Relaxed structures: Fm-3m PbSe(100) on I4/mmm Ba2HfS4(001)

5 cells of PbSe(100) on 4 of Ba2HfS4(001), with [031] along [010]; the film is strained by +1.3% and +1.3% in the plane and −0.1% along its normal. The learned potential PET-MAD placed the film on the substrate, for up to three pairs of terminations. DFT then relaxed up to 6 Å on each side of the interface, with the rest of the substrate held and the rest of the film rigid, and the same atoms of each slab alone.

The interface (24 Ba, 12 Hf, 40 Pb, 48 S and 40 Se atoms), relaxed in r2SCAN+rVV10:
164
Lattice="9.8442 0 0 0 9.8442 0 0 0 60.48" pbc="T T F"
S 4.919 4.919 7.649
S 9.841 4.919 7.649
S 4.919 9.841 7.649
S 9.841 9.841 7.649
Ba 2.464 2.459 8.068
Ba 7.386 2.459 8.068
Ba 2.464 7.381 8.068
Ba 7.386 7.381 8.068
S 0.004 2.459 10.209
S 4.926 2.459 10.209
Hf 0.001 4.92 10.168
S 2.462 4.919 10.208
Hf 4.923 4.92 10.168
S 7.384 4.919 10.208
S 0.004 7.381 10.209
S 4.926 7.381 10.209
Hf 0.001 9.842 10.168
S 2.462 9.841 10.208
Hf 4.923 9.842 10.168
S 7.384 9.841 10.208
Ba 2.461 2.461 12.443
Ba 7.383 2.461 12.443
Ba 2.461 7.383 12.443
Ba 7.383 7.383 12.443
S 0 0 12.761
S 4.922 0 12.761
S 0 4.922 12.761
S 4.922 4.922 12.761
S 2.461 2.461 15.517
S 7.383 2.461 15.517
S 2.461 7.383 15.517
S 7.383 7.383 15.517
Ba 0 0 15.835
Ba 4.922 0 15.835
Ba 0 4.922 15.835
Ba 4.922 4.922 15.835
S 2.461 0 18.073
S 7.383 0 18.073
S 0 2.461 18.073
Hf 2.461 2.461 18.073
S 4.922 2.461 18.073
Hf 7.383 2.461 18.073
S 2.461 4.922 18.073
S 7.383 4.922 18.073
S 0 7.383 18.073
Hf 2.461 7.383 18.073
S 4.922 7.383 18.073
Hf 7.383 7.383 18.073
Ba 0 0 20.311
Ba 4.922 0 20.311
Ba 0 4.922 20.311
Ba 4.922 4.922 20.311
S 2.461 2.461 20.63
S 7.383 2.461 20.63
S 2.461 7.383 20.63
S 7.383 7.383 20.63
S 0 0 23.385
S 4.922 0 23.385
S 0 4.922 23.385
S 4.922 4.922 23.385
Ba 2.461 2.461 23.704
Ba 7.383 2.461 23.704
Ba 2.461 7.383 23.704
Ba 7.383 7.383 23.704
S 4.896 2.432 25.906
S 0.024 2.49 25.903
S 7.354 4.937 25.908
Hf 9.81 4.94 25.947
S 7.412 9.83 25.897
Hf 0.017 0.032 25.951
S 2.433 4.939 25.989
Hf 4.902 4.89 25.952
S 0.002 7.409 25.992
S 4.914 7.357 25.998
S 2.486 9.831 26.001
Hf 4.953 9.825 25.954
Ba 7.387 2.454 28.1
Ba 2.438 7.383 28.131
Ba 2.451 2.486 28.24
Ba 7.381 7.378 28.239
S 0.029 0.173 28.484
S 4.878 4.75 28.485
S 9.684 4.958 28.485
S 5.111 9.806 28.486
Pb 0.347 1.107 31.397
Se 7.441 2.434 31.397
Pb 4.671 3.795 31.388
Pb 8.771 5.21 31.399
Pb 6.086 9.534 31.385
Se 3.337 0.523 31.499
Se 1.703 4.351 31.475
Se 5.571 6.538 31.489
Se 9.399 8.169 31.484
Pb 2.534 7.366 31.742
Pb 3.467 0.577 34.444
Se 0.514 1.415 34.427
Se 4.538 3.464 34.428
Pb 1.584 4.301 34.436
Se 8.477 5.349 34.435
Pb 5.591 6.421 34.441
Pb 9.316 8.303 34.44
Se 6.429 9.372 34.42
Pb 7.442 2.439 34.496
Se 2.534 7.356 34.489
Se 3.512 0.47 37.566
Pb 0.559 1.454 37.566
Se 7.45 2.438 37.566
Pb 4.496 3.423 37.566
Se 1.543 4.407 37.566
Pb 8.434 5.392 37.566
Se 5.481 6.376 37.566
Pb 2.528 7.361 37.566
Se 9.418 8.345 37.566
Pb 6.465 9.329 37.566
Pb 3.512 0.47 40.634
Se 0.559 1.454 40.634
Pb 7.45 2.438 40.634
Se 4.496 3.423 40.634
Pb 1.543 4.407 40.634
Se 8.434 5.392 40.634
Pb 5.481 6.376 40.634
Se 2.528 7.361 40.634
Pb 9.418 8.345 40.634
Se 6.465 9.329 40.634
Se 3.512 0.47 43.702
Pb 0.559 1.454 43.702
Se 7.45 2.438 43.702
Pb 4.496 3.423 43.702
Se 1.543 4.407 43.702
Pb 8.434 5.392 43.702
Se 5.481 6.376 43.702
Pb 2.528 7.361 43.702
Se 9.418 8.345 43.702
Pb 6.465 9.329 43.702
Pb 3.512 0.47 46.77
Se 0.559 1.454 46.77
Pb 7.45 2.438 46.77
Se 4.496 3.423 46.77
Pb 1.543 4.407 46.77
Se 8.434 5.392 46.77
Pb 5.481 6.376 46.77
Se 2.528 7.361 46.77
Pb 9.418 8.345 46.77
Se 6.465 9.329 46.77
Se 3.516 0.461 49.973
Pb 0.563 1.446 49.979
Se 7.453 2.43 49.973
Pb 4.501 3.415 49.979
Se 1.547 4.399 49.973
Pb 8.438 5.384 49.979
Se 5.484 6.368 49.973
Pb 2.532 7.353 49.979
Se 9.422 8.336 49.973
Pb 6.469 9.322 49.979
Pb 3.508 0.458 52.841
Pb 7.446 2.427 52.841
Pb 1.539 4.396 52.841
Pb 5.477 6.365 52.841
Pb 9.414 8.334 52.841
Se 0.569 1.439 52.864
Se 4.507 3.408 52.864
Se 8.444 5.377 52.864
Se 2.538 7.346 52.864
Se 6.475 9.315 52.864

The strained slab of Fm-3m PbSe(100) alone (40 Pb and 40 Se atoms), relaxed in r2SCAN+rVV10:
80
Lattice="9.8442 0 0 0 9.8442 0 0 0 34.56" pbc="T T F"
Se 3.568 0.479 6.574
Pb 0.485 1.439 6.642
Se 7.507 2.449 6.574
Pb 4.422 3.408 6.64
Se 1.6 4.417 6.575
Pb 8.36 5.376 6.641
Se 5.537 6.387 6.575
Pb 2.454 7.346 6.642
Se 9.476 8.355 6.574
Pb 6.391 9.315 6.642
Pb 3.507 0.47 9.491
Se 0.584 1.457 9.521
Pb 7.445 2.438 9.491
Se 4.521 3.426 9.521
Pb 1.538 4.408 9.492
Se 8.459 5.395 9.521
Pb 5.476 6.377 9.492
Se 2.552 7.364 9.521
Pb 9.414 8.346 9.491
Se 6.49 9.332 9.521
Se 3.508 0.474 12.68
Pb 0.555 1.458 12.68
Se 7.446 2.443 12.68
Pb 4.492 3.427 12.68
Se 1.539 4.412 12.68
Pb 8.43 5.396 12.68
Se 5.477 6.38 12.68
Pb 2.523 7.365 12.68
Se 9.414 8.349 12.68
Pb 6.461 9.334 12.68
Pb 3.508 0.474 15.748
Se 0.555 1.458 15.748
Pb 7.446 2.443 15.748
Se 4.492 3.427 15.748
Pb 1.539 4.412 15.748
Se 8.43 5.396 15.748
Pb 5.477 6.38 15.748
Se 2.523 7.365 15.748
Pb 9.414 8.349 15.748
Se 6.461 9.334 15.748
Se 3.508 0.474 18.816
Pb 0.555 1.458 18.816
Se 7.446 2.443 18.816
Pb 4.492 3.427 18.816
Se 1.539 4.412 18.816
Pb 8.43 5.396 18.816
Se 5.477 6.38 18.816
Pb 2.523 7.365 18.816
Se 9.414 8.349 18.816
Pb 6.461 9.334 18.816
Pb 3.508 0.474 21.884
Se 0.555 1.458 21.884
Pb 7.446 2.443 21.884
Se 4.492 3.427 21.884
Pb 1.539 4.412 21.884
Se 8.43 5.396 21.884
Pb 5.477 6.38 21.884
Se 2.523 7.365 21.884
Pb 9.414 8.349 21.884
Se 6.461 9.334 21.884
Se 3.511 0.465 25.087
Pb 0.559 1.45 25.093
Se 7.449 2.434 25.087
Pb 4.497 3.419 25.093
Se 1.543 4.403 25.087
Pb 8.434 5.388 25.093
Se 5.48 6.372 25.087
Pb 2.528 7.357 25.093
Se 9.418 8.341 25.087
Pb 6.465 9.326 25.093
Pb 3.504 0.463 27.955
Se 0.565 1.444 27.978
Pb 7.441 2.432 27.955
Se 4.502 3.412 27.978
Pb 1.535 4.401 27.955
Se 8.44 5.381 27.978
Pb 5.473 6.369 27.955
Se 2.534 7.35 27.978
Pb 9.41 8.338 27.955
Se 6.471 9.319 27.978
